Relaxed structures from a DFT study of a free-standing (111) film of 5 cation layers cut from non-polar orthorhombic (Pbcn) HfO2; indexed on a 4.9 × 5.7 × 5.2 Å cell, at +1.5% biaxial strain, bare

They can include metastable forms, forms that only their symmetry keeps from distorting, and reference structures, such as a clean host or a free molecule. Many lattices were held, and may come from another functional. Learned potentials proposed many of the starting structures, and made any amorphous part.

A bulk crystal (HfO2), relaxed in r2SCAN+rVV10 with the lattice of the film's plane held:
{"group": "P-1", "cell": {"a": 4.923, "b": 5.233, "c": 5.751, "alpha": 90.96, "beta": 90.99, "gamma": 91.13}, "sites": [["Hf", "2i", 0.0059, 0.7496, 0.8243], ["Hf", "2i", 0.4996, 0.2524, 0.6784], ["O", "2i", 0.2237, 0.9248, 0.1119], ["O", "2i", 0.2264, 0.423, 0.8943], ["O", "2i", 0.2741, 0.4201, 0.395], ["O", "2i", 0.2776, 0.9188, 0.6085]]}

A film (20 Hf and 40 O atoms), relaxed in r2SCAN+rVV10:
60
Lattice="7.2551 0 0 -3.4087 6.8323 0 0 0 28.3" pbc="T T F"
O -1.098 6.585 7.009
O 1.683 6.333 7.333
O 3.982 4.355 7.399
O 0.004 3.861 7.887
Hf 3.701 0.766 7.986
Hf 2.097 4.507 7.967
O 2.14 2.309 8.101
Hf -1.658 5.133 8.205
Hf 0.191 1.845 8.529
O 5.381 1.906 8.835
O -3.015 6.712 9.071
O -0.204 6.417 9.476
O 2.293 4.68 9.938
O -2.135 4.448 10.219
O 0.24 2.43 10.421
Hf 5.37 2.555 10.854
Hf 3.773 5.97 10.905
O 3.398 2.008 11.031
O 5.556 0.386 11.273
Hf 1.854 3.299 11.432
Hf 0.156 6.665 11.437
O -1.901 6.81 11.887
O 0.408 4.762 12.095
O 3.242 4.557 12.387
O 5.733 2.763 12.885
O 1.289 2.535 13.258
O 3.605 0.518 13.449
Hf 1.566 0.623 13.909
O 6.81 0.098 14.027
Hf -0.153 4.033 13.958
Hf 5.242 1.373 14.342
O -1.722 5.309 14.273
Hf 3.523 4.784 14.391
O 1.483 4.889 14.85
O 3.8 2.871 15.042
O -0.644 2.644 15.415
O 1.847 0.849 15.913
O 4.681 0.644 16.205
O 3.58 5.429 16.413
Hf 3.235 2.108 16.868
Hf 1.524 5.574 16.863
O -0.468 5.021 17.027
O 1.691 3.398 17.269
Hf -0.282 2.853 17.446
Hf -2.093 6.27 17.395
O 4.848 2.976 17.879
O -0.031 0.96 18.081
O 2.795 0.727 18.362
O 1.884 5.823 18.824
O -2.561 5.528 19.229
O -0.292 3.502 19.465
Hf 4.898 3.562 19.771
Hf 6.747 0.275 20.095
O 2.948 3.099 20.198
Hf 2.991 0.902 20.333
Hf 1.387 4.641 20.314
O 5.084 1.547 20.413
O 1.107 1.052 20.901
O -0.003 5.907 20.966
O 2.778 5.655 21.291
